Relaxed structures: F-43m GaSb(110) on R-3m NaScO2(10-14)

3 cells of GaSb(110) on 4 of NaScO2(10-14), with [001] along [1-210]; the film is strained by +3.3% and −0.1% in the plane and −1.1% along its normal. The learned potential PET-MAD placed the film on the substrate, for up to three pairs of terminations. DFT then relaxed up to 6 Å on each side of the interface, with the rest of the substrate held and the rest of the film rigid, and the same atoms of each slab alone.

The interface (33 Ga, 32 Na, 64 O, 33 Sb and 32 Sc atoms), relaxed in r2SCAN+rVV10:
194
Lattice="6.31 0 0 0 12.9512 0 0 0 53.76" pbc="T T F"
Na 1.578 2.211 6.612
Na 4.733 2.211 6.612
O 3.153 4.053 6.649
O 6.308 4.053 6.649
Na 1.578 8.687 6.612
Na 4.733 8.687 6.612
O 3.153 10.529 6.649
O 6.308 10.529 6.649
Sc 1.576 5.35 6.843
Sc 4.731 5.35 6.843
Sc 1.576 11.825 6.843
Sc 4.731 11.825 6.843
O 0.001 0.351 6.87
O 3.156 0.351 6.87
O 0.001 6.827 6.87
O 3.156 6.827 6.87
O 1.577 5.541 8.868
O 4.732 5.541 8.868
O 1.577 12.017 8.868
O 4.732 12.017 8.868
Sc 3.154 0.523 8.962
Sc 6.309 0.523 8.962
Na 3.154 3.714 8.999
Na 6.309 3.714 8.999
Sc 3.154 6.999 8.962
Sc 6.309 6.999 8.962
Na 3.154 10.19 8.999
Na 6.309 10.19 8.999
O 1.578 1.916 9.12
O 4.733 1.916 9.12
O 1.578 8.392 9.12
O 4.733 8.392 9.12
O 0 0.598 11.104
O 3.155 0.598 11.104
O 0 7.073 11.104
O 3.155 7.073 11.104
Sc 1.577 2.028 11.233
Sc 4.732 2.028 11.233
Na 1.577 5.265 11.233
Na 4.732 5.265 11.233
Sc 1.577 8.503 11.233
Sc 4.732 8.503 11.233
Na 1.577 11.741 11.233
Na 4.732 11.741 11.233
O 0 3.458 11.361
O 3.155 3.458 11.361
O 0 9.933 11.361
O 3.155 9.933 11.361
O 1.577 2.135 13.363
O 4.732 2.135 13.363
O 1.577 8.61 13.363
O 4.732 8.61 13.363
Na 0 0.327 13.492
Na 3.155 0.327 13.492
Sc 0 3.565 13.492
Sc 3.155 3.565 13.492
Na 0 6.803 13.492
Na 3.155 6.803 13.492
Sc 0 10.04 13.492
Sc 3.155 10.04 13.492
O 1.577 4.995 13.62
O 4.732 4.995 13.62
O 1.577 11.47 13.62
O 4.732 11.47 13.62
O 0 3.672 15.622
O 3.155 3.672 15.622
O 0 10.147 15.622
O 3.155 10.147 15.622
Na 1.577 1.864 15.751
Na 4.732 1.864 15.751
Sc 1.577 5.102 15.751
Sc 4.732 5.102 15.751
Na 1.577 8.34 15.751
Na 4.732 8.34 15.751
Sc 1.577 11.577 15.751
Sc 4.732 11.577 15.751
O 0 0.056 15.879
O 3.155 0.056 15.879
O 0 6.532 15.879
O 3.155 6.532 15.879
O 1.577 5.209 17.881
O 4.732 5.209 17.881
O 1.577 11.685 17.881
O 4.732 11.685 17.881
Sc 3.157 0.163 18.008
Sc 6.309 0.164 18.01
Na 0.006 3.381 18.012
Na 3.154 3.379 18.017
Sc 0.004 6.64 18.001
Sc 3.151 6.64 17.999
Na 0 9.876 18.008
Na 3.155 9.875 18.01
O 1.581 1.566 18.146
O 4.732 1.569 18.144
O 1.578 8.064 18.146
O 4.733 8.073 18.144
O 0.006 0.234 20.136
O 3.163 6.761 20.118
O 6.304 6.762 20.114
O 3.152 0.228 20.152
Na 1.589 4.935 20.24
Na 4.728 4.934 20.216
Na 1.572 11.407 20.189
Sc 1.577 1.646 20.306
Sc 4.739 1.654 20.293
Sc 1.579 8.137 20.302
Sc 4.73 8.137 20.259
Na 4.737 11.41 20.296
O 0.013 3.096 20.355
O 3.154 3.087 20.377
O 0.024 9.629 20.461
O 3.132 9.606 20.476
O 1.57 1.813 22.387
O 4.75 1.839 22.353
Sc 0.005 3.311 22.384
Sc 3.175 3.308 22.436
O 4.761 8.249 22.352
O 1.556 8.263 22.367
O 1.579 4.611 22.545
O 4.758 4.618 22.471
Sc 3.211 9.619 22.547
Sc 6.255 9.662 22.502
Na 3.192 0.022 22.567
Na 6.307 6.402 22.627
O 4.706 10.994 22.625
Na 3.175 6.402 22.68
Na 6.191 0.038 22.93
O 1.507 10.874 23.393
Ga 1.909 10.886 25.275
Sb 3.441 0.094 25.525
Sb 3.296 4.297 25.549
Sb 3.327 8.606 25.504
Ga 2.012 2.135 26.224
Ga 1.993 6.479 26.172
Sb 0.148 10.814 27.477
Ga 4.782 4.309 27.745
Ga 4.793 8.753 27.686
Sb 6.267 2.113 27.797
Sb 6.264 6.516 27.771
Ga 4.783 12.845 27.762
Sb 3.224 8.676 29.836
Ga 1.592 10.789 29.761
Ga 1.666 2.151 29.863
Sb 3.2 4.329 29.866
Ga 1.662 6.509 29.852
Sb 3.198 12.918 29.87
Ga 4.8 0.007 31.976
Sb 0.058 2.165 31.976
Ga 4.8 4.324 31.976
Sb 0.058 6.482 31.976
Ga 4.8 8.641 31.976
Sb 0.058 10.799 31.976
Sb 3.213 0.006 34.113
Ga 1.645 2.166 34.113
Sb 3.213 4.323 34.113
Ga 1.645 6.483 34.113
Sb 3.213 8.64 34.113
Ga 1.645 10.8 34.113
Ga 4.8 0.007 36.249
Sb 0.058 2.165 36.249
Ga 4.8 4.324 36.249
Sb 0.058 6.482 36.249
Ga 4.8 8.641 36.249
Sb 0.058 10.799 36.249
Sb 3.213 0.006 38.386
Ga 1.645 2.166 38.386
Sb 3.213 4.323 38.386
Ga 1.645 6.483 38.386
Sb 3.213 8.64 38.386
Ga 1.645 10.8 38.386
Ga 4.8 0.007 40.523
Sb 0.058 2.165 40.523
Ga 4.8 4.324 40.523
Sb 0.058 6.482 40.523
Ga 4.8 8.641 40.523
Sb 0.058 10.799 40.523
Sb 3.231 0.013 42.673
Ga 1.654 2.172 42.651
Sb 3.231 4.33 42.673
Ga 1.654 6.489 42.651
Sb 3.231 8.647 42.673
Ga 1.654 10.806 42.651
Sb 0.032 2.178 44.774
Sb 0.032 6.495 44.774
Sb 0.032 10.812 44.774
Ga 4.772 0.019 44.877
Ga 4.772 4.337 44.877
Ga 4.772 8.653 44.877
Ga 2.095 2.173 46.395
Ga 2.095 6.49 46.395
Ga 2.095 10.807 46.395
Sb 3.39 0.015 47.163
Sb 3.39 4.332 47.163
Sb 3.39 8.649 47.163

The strained slab of F-43m GaSb(110) alone (33 Ga and 33 Sb atoms), relaxed in r2SCAN+rVV10:
66
Lattice="6.31 0 0 0 12.9512 0 0 0 35.84" pbc="T T F"
Sb 3.402 0.008 7.006
Sb 3.402 4.326 7.008
Sb 3.403 8.643 7.007
Ga 2.107 2.167 7.775
Ga 2.107 6.484 7.776
Ga 2.106 10.8 7.775
Ga 4.784 0.013 9.293
Ga 4.785 4.33 9.293
Ga 4.785 8.647 9.293
Sb 0.045 2.17 9.398
Sb 0.045 6.488 9.399
Sb 0.045 10.805 9.398
Sb 3.245 0.006 11.497
Ga 1.668 2.166 11.519
Sb 3.245 4.324 11.498
Ga 1.668 6.483 11.519
Sb 3.245 8.641 11.497
Ga 1.668 10.799 11.519
Ga 4.813 0.001 13.647
Sb 0.072 2.158 13.647
Ga 4.813 4.318 13.647
Sb 0.072 6.475 13.647
Ga 4.813 8.635 13.647
Sb 0.072 10.792 13.647
Sb 3.227 0 15.784
Ga 1.658 2.159 15.784
Sb 3.227 4.317 15.784
Ga 1.658 6.476 15.784
Sb 3.227 8.634 15.784
Ga 1.658 10.793 15.784
Ga 4.813 0.001 17.92
Sb 0.072 2.158 17.92
Ga 4.813 4.318 17.92
Sb 0.072 6.475 17.92
Ga 4.813 8.635 17.92
Sb 0.072 10.792 17.92
Sb 3.227 0 20.057
Ga 1.658 2.159 20.057
Sb 3.227 4.317 20.057
Ga 1.658 6.476 20.057
Sb 3.227 8.634 20.057
Ga 1.658 10.793 20.057
Ga 4.813 0.001 22.194
Sb 0.072 2.158 22.194
Ga 4.813 4.318 22.194
Sb 0.072 6.475 22.194
Ga 4.813 8.635 22.194
Sb 0.072 10.792 22.194
Sb 3.245 0.007 24.343
Ga 1.668 2.166 24.322
Sb 3.245 4.324 24.343
Ga 1.668 6.483 24.322
Sb 3.245 8.641 24.343
Ga 1.668 10.8 24.322
Sb 0.045 2.171 26.445
Sb 0.045 6.488 26.445
Sb 0.045 10.805 26.445
Ga 4.786 0.013 26.548
Ga 4.786 4.33 26.548
Ga 4.786 8.647 26.548
Ga 2.108 2.167 28.066
Ga 2.108 6.484 28.066
Ga 2.108 10.801 28.066
Sb 3.404 0.009 28.834
Sb 3.404 4.326 28.834
Sb 3.404 8.643 28.834
